Relaxed surfaces of Ti2AlO5 (C2/m)

Miller indices refer to the conventional cell with roughly a = 9.6 Å, b = 3.7 Å, c = 9.8 Å, beta = 90.5°. A slab's termination, or an adsorbate's site, needn't be the most stable one. Unless it was free, the lattice is the bulk crystal's, which may come from another functional.

A (101) slab (8 Al, 40 O and 16 Ti atoms, net moment 6.2 μB), relaxed in r2SCAN:
64
Lattice="3.6887 0 0 0 13.8894 0 0 0 28.3673" pbc="T T F"
O 0 10.541 7.593
O 1.844 12.894 7.73
Ti 1.844 11.094 8.054
Al 0 8.799 8.31
O 1.844 9.01 8.34
O 0 7.007 8.398
O 1.844 2.529 8.829
Ti 1.844 0.437 8.872
O 0 0.782 9.084
Ti 0 2.904 9.415
O 1.844 11.081 9.828
O 0 4.768 10.048
Ti 0 6.673 10.116
O 0 8.925 10.152
Al 1.844 9.172 10.421
O 1.844 7.218 10.725
O 1.844 13.656 10.741
O 0 2.298 11.208
Ti 0 0.333 11.274
Al 1.844 11.818 11.527
O 0 12.176 11.73
Ti 0 4.064 11.909
O 1.844 10.022 12.015
O 1.844 4.336 12.392
O 0 6.207 12.353
Ti 1.844 6.505 12.854
O 0 0.485 13.089
O 1.844 12.173 13.436
O 1.844 8.185 13.736
Al 0 12.534 13.678
Ti 1.844 10.106 13.884
O 0 3.255 13.986
O 0 10.635 14.381
Ti 1.844 3.783 14.484
O 1.844 5.705 14.631
Al 0 1.355 14.689
O 1.844 1.717 14.931
O 0 13.404 15.278
Ti 1.844 7.384 15.514
O 0 7.682 16.014
O 1.844 9.553 15.975
O 1.844 3.867 16.352
Ti 0 9.825 16.458
O 0 1.714 16.638
Al 1.844 2.072 16.84
Ti 0 13.556 17.094
O 0 11.591 17.159
O 1.844 0.233 17.627
O 1.844 6.671 17.643
Al 1.844 4.718 17.947
O 0 4.965 18.216
Ti 0 7.217 18.251
O 0 9.122 18.32
O 1.844 2.809 18.54
Ti 0 10.985 18.952
O 0 13.107 19.283
O 1.844 11.36 19.538
Ti 1.844 13.452 19.496
O 1.844 4.879 20.027
O 0 6.883 19.969
Al 0 5.09 20.057
Ti 1.844 2.796 20.314
O 1.844 0.995 20.637
O 0 3.348 20.775

A (20-3) slab (8 Al, 40 O and 16 Ti atoms, net moment 8 μB), relaxed in r2SCAN with the first 26 atoms held:
64
Lattice="3.6887 0 0 1.8443 17.203 0 0 0 25.5578" pbc="T T F"
Ti 1.844 12.183 10.926
O 3.689 0.638 10.99
Ti 1.844 0.141 11.19
O 1.844 6.555 11.242
Al 1.844 8.579 11.259
Al 3.689 6.223 11.563
O 3.689 8.247 11.579
Ti 3.689 14.661 11.632
O 1.844 14.164 11.832
Ti 3.689 2.619 11.895
O 3.689 4.447 12.107
O 1.844 2.025 12.312
O 3.689 16.271 12.736
O 1.844 11.814 12.822
O 1.844 8.856 13.246
O 3.689 6.435 13.451
Ti 3.689 8.262 13.663
O 3.689 13.92 13.726
Ti 1.844 13.423 13.926
O 3.689 2.634 13.979
Al 3.689 4.658 13.995
Al 1.844 2.303 14.299
O 1.844 4.326 14.315
Ti 1.844 10.741 14.368
O 3.689 10.243 14.568
Ti 3.689 15.901 14.631
O 3.689 2.549 7.489
O 3.689 14.103 7.896
O 1.844 16.536 7.946
O 1.844 4.79 8.131
Ti 3.689 15.836 8.234
O 3.689 10.556 8.384
Ti 3.689 4.129 8.487
Al 3.689 12.436 8.633
Ti 3.689 1.291 8.769
O 1.844 12.153 8.808
Al 1.844 10.186 8.863
O 1.844 0.871 9.071
O 1.844 8.343 9.148
Ti 1.844 6.495 9.233
O 3.689 5.866 9.685
O 3.689 2.982 9.915
O 3.689 15.698 10.073
O 3.689 12.787 10.495
O 1.844 10.307 10.688
O 1.844 0.574 14.87
O 1.844 15.297 15.063
O 1.844 12.386 15.485
O 3.689 7.9 15.643
O 3.689 5.016 15.872
Ti 1.844 4.387 16.325
O 1.844 2.538 16.409
O 1.844 10.01 16.487
Al 1.844 0.695 16.695
O 3.689 15.931 16.75
Ti 3.689 9.591 16.789
Al 1.844 15.648 16.925
Ti 3.689 6.752 17.071
O 3.689 0.325 17.174
Ti 1.844 12.248 17.324
O 1.844 6.091 17.426
O 3.689 11.548 17.611
O 1.844 13.981 17.662
O 3.689 8.332 18.069

A (403) slab (12 Al, 60 O and 24 Ti atoms, net moment 6.5 μB), relaxed in r2SCAN:
96
Lattice="3.6887 0 0 -1.8443 24.6403 0 0 0 27.2908" pbc="T T F"
O 0 14.785 7.408
O 1.844 22.279 7.573
O 1.844 18.654 7.854
Ti 1.844 14.85 7.956
Al 1.844 20.448 7.995
O 0 20.644 8.057
Ti 0 22.748 8.123
O 0 24.564 8.118
O 1.844 16.269 9.185
O 1.844 13.579 9.359
Ti 1.844 1.085 9.544
Ti 1.844 18.152 9.531
O 0 11.19 9.556
O 0 1.413 9.712
O 1.844 20.3 9.839
O 0 7.754 9.945
O 0 22.445 9.877
O 1.844 3.097 9.989
Ti 1.844 11.804 10.003
O 0 18.558 10.204
Al 0 20.498 10.154
Al 0 9.499 10.284
O 1.844 9.768 10.509
Ti 0 3.337 10.602
Ti 1.844 15.125 10.777
O 0 5.189 11.19
O 1.844 0.164 11.285
O 0 15.212 11.393
Ti 0 7.008 11.551
O 1.844 12.258 11.626
O 1.844 17.165 11.617
Al 0 22.867 11.684
Ti 0 0.677 11.828
O 0 21.022 11.864
O 1.844 23.185 11.915
O 0 9.164 12.115
Ti 0 17.375 12.142
O 1.844 7.406 12.206
O 0 2.513 12.358
Al 1.844 9.285 12.353
Ti 0 4.329 13.007
O 1.844 14.389 13.117
O 0 18.932 13.347
Al 1.844 12.374 13.432
O 1.844 4.529 13.541
O 1.844 10.541 13.584
Ti 0 14.767 13.571
O 0 22.858 13.603
O 0 0.342 13.706
O 0 6.354 13.749
O 0 12.665 13.688
Ti 0 20.757 13.719
O 0 16.592 13.943
Al 1.844 23.149 13.859
O 1.844 21.134 14.174
Ti 1.844 6.553 14.284
Al 0 1.598 14.938
O 1.844 8.37 14.932
O 0 3.476 15.085
Ti 0 18.148 15.149
O 1.844 1.719 15.176
O 1.844 12.338 15.375
O 0 14.501 15.427
Ti 1.844 10.206 15.463
Al 0 12.656 15.607
Ti 1.844 3.875 15.74
O 1.844 18.359 15.674
O 1.844 23.265 15.665
O 0 20.311 15.898
O 0 10.719 16.006
O 1.844 5.694 16.1
Ti 1.844 20.398 16.514
Ti 1.844 7.546 16.689
O 0 1.115 16.782
Al 1.844 1.384 17.006
Al 0 15.026 17.137
O 0 16.965 17.087
O 1.844 3.129 17.346
O 0 7.786 17.302
Ti 1.844 23.719 17.288
O 0 13.078 17.414
O 1.844 15.223 17.452
O 1.844 9.469 17.578
Ti 0 9.798 17.747
O 0 24.333 17.735
Ti 1.844 17.371 17.76
O 1.844 21.944 17.931
O 1.844 19.254 18.106
O 0 10.96 19.173
Ti 0 12.775 19.168
O 0 14.88 19.234
Al 1.844 15.075 19.296
Ti 1.844 20.673 19.334
O 1.844 16.869 19.436
O 1.844 13.244 19.718
O 0 20.739 19.883

A (201) slab (6 Al, 30 O and 12 Ti atoms, net moment 6 μB), relaxed in r2SCAN:
48
Lattice="3.6887 0 0 -1.8443 11.0493 0 0 0 26.9773" pbc="T T F"
O 0 2.375 7.072
Ti 1.844 2.408 7.624
O 1.844 6.182 8.047
O 1.844 9.768 8.189
Al 1.844 7.926 8.429
O 0 8.101 8.546
Ti 0 10.138 8.826
O 1.844 0.972 8.908
O 1.844 3.674 9.009
Ti 1.844 5.469 9.65
O 1.844 7.56 10.251
Ti 1.844 2.304 10.407
O 0 5.782 10.379
Al 0 7.736 10.589
O 0 9.72 10.552
O 0 2.404 10.982
O 1.844 4.218 11.548
Ti 0 4.394 12.105
O 1.844 0.938 12.209
O 0 8.089 12.346
Al 0 9.979 12.375
O 1.844 10.242 12.67
Ti 0 1.302 12.841
O 0 5.777 13.416
O 0 3.102 13.561
Ti 0 7.576 14.136
O 0 9.686 14.307
O 0 0.79 14.631
Al 1.844 9.948 14.602
O 1.844 7.941 14.769
Ti 0 4.484 14.872
O 1.844 4.661 15.429
O 0 6.474 15.995
Al 0 1.143 16.388
O 1.844 10.208 16.426
O 0 3.097 16.598
Ti 1.844 6.575 16.57
O 1.844 1.318 16.726
Ti 1.844 3.41 17.328
O 1.844 5.205 17.968
O 1.844 7.907 18.07
Ti 1.844 9.79 18.151
O 0 0.778 18.431
Al 1.844 0.952 18.548
O 0 10.16 18.788
O 1.844 2.697 18.931
Ti 1.844 6.471 19.353
O 0 6.503 19.906
